Relaxed structures: R-3m BaNiF6(11-20) on Imm2 SrSi6N8(100)

3 cells of BaNiF6(11-20) on 2 of SrSi6N8(100), with [1-10-1] along [001]; the film is strained by +2.8% and −0.1% in the plane and −0.9% along its normal. The learned potential PET-MAD placed the film on the substrate, for up to three pairs of terminations. DFT then relaxed up to 6 Å on each side of the interface, with the rest of the substrate held and the rest of the film rigid, and the same atoms of each slab alone.

The interface (15 Ba, 90 F, 80 N, 15 Ni, 60 Si and 10 Sr atoms), relaxed in r2SCAN+rVV10:
270
Lattice="4.8067 0 0 0 18.5368 0 0 0 51.84" pbc="T T F"
N 0.351 4.637 6.755
N 0.351 13.905 6.755
Si 4.588 3.321 7.548
Si 4.588 12.59 7.548
N 3.149 2.546 7.574
Si 4.583 5.946 7.554
N 3.149 6.727 7.574
N 3.149 11.814 7.574
Si 4.583 15.214 7.554
N 3.149 15.996 7.574
Si 2.374 3.365 8.85
Si 2.373 5.908 8.849
Si 2.374 12.633 8.85
Si 2.373 15.176 8.849
N 0.699 2.849 8.936
N 0.699 6.42 8.94
N 0.699 12.118 8.936
N 0.699 15.688 8.94
Sr 4.745 9.264 9.213
Sr 4.745 18.533 9.213
N 3.056 2.812 10.393
N 3.057 6.452 10.396
N 3.056 12.08 10.393
N 3.057 15.721 10.396
Si 4.763 3.138 10.542
Si 4.765 6.125 10.544
Si 4.763 12.406 10.542
Si 4.765 15.394 10.544
N 2.616 9.266 10.573
N 2.616 18.535 10.573
N 0.305 4.631 11.198
N 0.305 13.899 11.198
Si 2.351 1.507 11.289
Si 2.351 7.758 11.289
Si 2.351 10.775 11.289
Si 2.351 17.027 11.289
N 0.641 1.814 11.446
N 0.641 7.451 11.449
N 0.641 11.082 11.446
N 0.641 16.72 11.449
Si 4.715 1.177 12.884
N 3.054 1.702 12.884
Sr 2.403 4.634 12.884
N 3.054 7.567 12.884
Si 4.715 8.091 12.884
Si 4.715 10.446 12.884
N 3.054 10.97 12.884
Sr 2.403 13.903 12.884
N 3.054 16.835 12.884
Si 4.715 17.359 12.884
N 0.646 1.829 14.315
N 0.646 7.439 14.315
N 0.646 11.097 14.315
N 0.646 16.708 14.315
Si 2.349 1.487 14.484
N 0.268 4.634 14.521
Si 2.349 7.781 14.484
Si 2.349 10.756 14.484
N 0.268 13.903 14.521
Si 2.349 17.05 14.484
N 2.671 0 15.178
Si 4.753 3.147 15.216
Si 4.753 6.121 15.216
N 2.671 9.268 15.178
Si 4.753 12.415 15.216
Si 4.753 15.39 15.216
N 3.05 2.805 15.384
N 3.05 6.463 15.384
N 3.05 12.074 15.384
N 3.05 15.732 15.384
Sr 0 0 16.815
N 0.65 2.933 16.815
Si 2.312 3.457 16.815
Si 2.312 5.812 16.815
N 0.65 6.336 16.815
Sr 0 9.268 16.815
N 0.65 12.201 16.815
Si 2.312 12.725 16.815
Si 2.312 15.08 16.815
N 0.65 15.604 16.815
N 3.05 2.805 18.247
N 3.05 6.463 18.247
N 3.05 12.074 18.247
N 3.05 15.732 18.247
Si 4.753 3.147 18.415
Si 4.753 6.121 18.415
Si 4.753 12.415 18.415
Si 4.753 15.39 18.415
N 2.671 0 18.453
N 2.671 9.268 18.453
Si 2.349 1.487 19.147
N 0.268 4.634 19.11
Si 2.349 7.781 19.147
Si 2.349 10.756 19.147
N 0.268 13.903 19.11
Si 2.349 17.05 19.147
N 0.646 1.829 19.316
N 0.646 7.439 19.316
N 0.646 11.097 19.316
N 0.646 16.708 19.316
Si 4.715 1.177 20.747
N 3.054 1.702 20.747
Sr 2.403 4.634 20.747
N 3.054 7.567 20.747
Si 4.715 8.091 20.747
Si 4.715 10.446 20.747
N 3.054 10.97 20.747
Sr 2.403 13.903 20.747
N 3.054 16.835 20.747
Si 4.715 17.359 20.747
N 0.752 7.314 22.081
N 0.562 1.83 22.205
N 0.672 11.149 22.153
N 0.633 16.745 22.183
Si 2.282 1.469 22.311
Si 2.343 17.039 22.345
Si 2.417 7.777 22.367
Si 2.355 10.767 22.368
N 0.264 13.919 22.353
N 0.643 4.558 22.928
N 2.612 0.015 23.09
N 2.887 2.865 23.122
N 2.694 9.275 23.066
Si 4.786 12.434 23.101
Si 4.747 15.384 23.065
Si 4.578 3.057 23.194
N 3.196 6.438 23.228
N 3.041 15.728 23.201
Si 0.12 6.246 23.262
N 3.072 12.102 23.252
Si 1.804 3.757 24.172
N 0.651 15.667 24.64
Sr 0.075 18.44 24.595
N 0.702 12.379 24.727
Si 2.387 12.763 24.729
Si 2.33 15.217 24.732
N 0.444 2.827 24.788
N 0.908 6.597 24.768
Si 2.587 6.259 24.897
N 2.872 4.541 25.171
Sr 3.557 9.594 25.581
Si 4.215 3.744 26.016
N 3.378 7.196 25.976
N 3.066 15.961 26.014
N 3.188 12.15 26.06
Si 4.669 15.6 26.211
Si 0.039 6.486 26.32
Si 4.759 12.666 26.302
F 3.556 2.417 26.648
N 0.164 4.915 26.871
F 0.427 17.011 26.862
N 0.295 14.188 27.045
F 0.57 11.521 27.286
F 0.766 7.5 27.372
F 3.121 9.162 27.931
F 1.17 2.53 28.055
F 2.439 13.442 28.188
Ni 1.002 14.212 28.844
F 1.83 0.261 28.928
F 3.398 6.669 28.954
F 1.645 15.997 28.997
Ni 2.396 1.956 29.194
F 3.168 3.59 29.165
Ni 4.126 8.272 29.221
F 0.168 9.861 29.366
Ba 0.831 4.917 29.495
Ba 2.485 11.191 29.55
Ba 4.062 17.316 29.486
F 4.288 14.738 29.646
F 3.718 1.308 30.216
F 0.457 7.496 30.348
F 1.596 13.633 30.491
F 2.892 8.799 30.563
F 1.335 2.485 30.652
F 3.835 11.926 31.648
F 4.364 4.401 31.711
F 2.151 5.655 31.683
F 1.256 10.667 31.747
F 2.78 16.735 31.683
F 0.547 18.004 31.661
F 2.438 0.446 32.895
Ba 0.028 1.941 32.895
F 2.47 3.442 32.945
Ni 3.249 5.038 32.937
F 4.035 6.64 32.911
Ba 1.65 8.122 32.869
F 4.108 9.658 32.864
Ni 0.078 11.255 32.941
Ba 3.204 14.29 32.908
F 0.844 15.783 32.883
Ni 1.647 17.386 32.922
F 0.839 12.863 33.013
F 4.378 4.45 34.16
F 2.111 5.625 34.157
F 1.174 10.629 34.16
F 3.713 11.804 34.157
F 2.776 16.808 34.16
F 0.509 17.983 34.157
F 3.583 1.361 35.276
F 1.315 2.542 35.275
F 0.378 7.54 35.276
F 2.918 8.721 35.275
F 1.98 13.719 35.276
F 4.52 14.899 35.275
F 1.67 0.348 36.506
Ni 2.447 1.95 36.513
F 3.224 3.551 36.515
Ba 0.846 5.04 36.513
F 3.272 6.527 36.506
Ni 4.049 8.129 36.513
F 0.019 9.73 36.515
Ba 2.448 11.219 36.513
F 0.068 12.706 36.506
Ni 0.845 14.308 36.513
F 1.621 15.909 36.515
Ba 4.05 17.398 36.513
F 1.31 2.536 37.748
F 2.912 8.715 37.748
F 4.514 14.894 37.748
F 3.577 1.361 37.752
F 0.373 7.54 37.752
F 1.975 13.719 37.752
F 4.384 4.451 38.868
F 2.117 5.631 38.867
F 1.179 10.63 38.868
F 3.719 11.81 38.867
F 2.782 16.809 38.868
F 0.514 17.989 38.867
F 2.418 0.467 40.114
Ba 0.042 1.949 40.144
F 2.475 3.433 40.105
Ni 3.249 5.04 40.1
F 4.02 6.646 40.114
Ba 1.644 8.128 40.144
F 4.078 9.612 40.105
Ni 0.044 11.219 40.1
F 0.816 12.825 40.114
Ba 3.247 14.307 40.144
F 0.873 15.791 40.105
Ni 1.646 17.398 40.1
F 4.367 4.438 41.344
F 2.124 5.641 41.34
F 1.162 10.617 41.344
F 3.727 11.82 41.34
F 2.764 16.796 41.344
F 0.522 17.999 41.34
F 3.563 1.315 42.536
F 1.341 2.567 42.528
F 0.358 7.494 42.536
F 2.944 8.746 42.528
F 1.96 13.673 42.536
F 4.546 14.925 42.528
Ba 0.85 5.03 43.654
Ba 2.453 11.209 43.654
Ba 4.055 17.388 43.654
F 1.629 0.342 43.814
Ni 2.447 1.94 43.805
F 3.264 3.538 43.819
F 3.231 6.521 43.814
Ni 4.049 8.119 43.805
F 0.06 9.717 43.819
F 0.027 12.7 43.814
Ni 0.844 14.298 43.805
F 1.662 15.896 43.819
F 3.537 1.281 45.02
F 1.344 2.602 45.008
F 0.333 7.46 45.02
F 2.946 8.781 45.008
F 1.935 13.639 45.02
F 4.549 14.959 45.008

The strained slab of R-3m BaNiF6(11-20) alone (15 Ba, 90 F and 15 Ni atoms), relaxed in r2SCAN+rVV10:
120
Lattice="4.8067 0 0 0 18.5368 0 0 0 30.24" pbc="T T F"
F 3.589 1.277 6.667
F 1.415 2.619 6.655
F 0.385 7.456 6.667
F 3.018 8.799 6.655
F 1.988 13.635 6.667
F 4.62 14.978 6.655
F 1.667 0.349 7.846
F 3.269 6.528 7.847
F 0.064 12.707 7.846
Ni 2.492 1.942 7.868
F 3.319 3.533 7.876
Ni 4.095 8.121 7.868
F 0.115 9.712 7.876
Ni 0.89 14.3 7.868
F 1.717 15.891 7.877
Ba 0.894 5.033 7.995
Ba 2.496 11.212 7.995
Ba 4.098 17.391 7.995
F 3.588 1.294 9.137
F 1.375 2.578 9.125
F 0.384 7.473 9.137
F 2.978 8.757 9.125
F 1.985 13.652 9.137
F 4.58 14.935 9.125
F 4.426 4.447 10.301
F 2.178 5.639 10.295
F 1.222 10.626 10.302
F 3.78 11.818 10.295
F 2.824 16.805 10.301
F 0.576 17.997 10.295
F 2.457 0.465 11.546
Ba 0.09 1.948 11.488
F 2.532 3.434 11.526
Ni 3.296 5.039 11.538
F 4.059 6.644 11.546
Ba 1.692 8.127 11.488
F 4.134 9.613 11.526
Ni 0.092 11.218 11.538
F 0.854 12.823 11.546
Ba 3.294 14.306 11.488
F 0.93 15.792 11.526
Ni 1.694 17.397 11.538
F 4.425 4.447 12.768
F 2.158 5.622 12.764
F 1.221 10.626 12.768
F 3.76 11.801 12.764
F 2.823 16.805 12.768
F 0.556 17.98 12.764
F 3.63 1.358 13.884
F 1.362 2.538 13.883
F 0.425 7.537 13.884
F 2.965 8.717 13.883
F 2.027 13.716 13.884
F 4.567 14.896 13.883
F 1.717 0.345 15.114
Ni 2.494 1.947 15.12
F 3.271 3.548 15.123
Ba 0.893 5.037 15.12
F 3.319 6.524 15.114
Ni 4.096 8.126 15.12
F 0.066 9.727 15.123
Ba 2.495 11.216 15.12
F 0.115 12.703 15.114
Ni 0.892 14.305 15.12
F 1.668 15.906 15.123
Ba 4.097 17.395 15.12
F 3.624 1.357 16.36
F 1.357 2.533 16.356
F 0.42 7.536 16.36
F 2.959 8.712 16.356
F 2.022 13.715 16.36
F 4.561 14.89 16.356
F 4.431 4.448 17.475
F 2.163 5.628 17.474
F 1.226 10.627 17.475
F 3.766 11.807 17.474
F 2.829 16.805 17.475
F 0.561 17.986 17.474
F 2.465 0.464 18.721
F 2.522 3.43 18.713
Ni 3.296 5.037 18.707
F 4.067 6.643 18.721
F 4.125 9.609 18.713
Ni 0.091 11.215 18.707
F 0.863 12.822 18.721
F 0.92 15.787 18.713
Ni 1.693 17.394 18.707
Ba 0.089 1.946 18.752
Ba 1.691 8.125 18.752
Ba 3.293 14.304 18.752
F 2.171 5.638 19.947
F 3.773 11.817 19.947
F 0.569 17.996 19.947
F 4.413 4.434 19.952
F 1.209 10.613 19.952
F 2.811 16.792 19.952
F 3.61 1.312 21.143
F 1.388 2.564 21.135
F 0.405 7.491 21.143
F 2.991 8.743 21.135
F 2.007 13.67 21.143
F 4.593 14.922 21.135
Ba 0.897 5.027 22.261
Ba 2.499 11.206 22.261
Ba 4.102 17.384 22.261
F 1.676 0.339 22.422
Ni 2.494 1.937 22.412
F 3.311 3.535 22.427
F 3.278 6.518 22.422
Ni 4.096 8.116 22.412
F 0.106 9.714 22.427
F 0.074 12.697 22.422
Ni 0.891 14.295 22.412
F 1.709 15.893 22.427
F 3.584 1.278 23.627
F 1.391 2.599 23.616
F 0.38 7.457 23.627
F 2.993 8.777 23.616
F 1.982 13.636 23.627
F 4.596 14.956 23.616
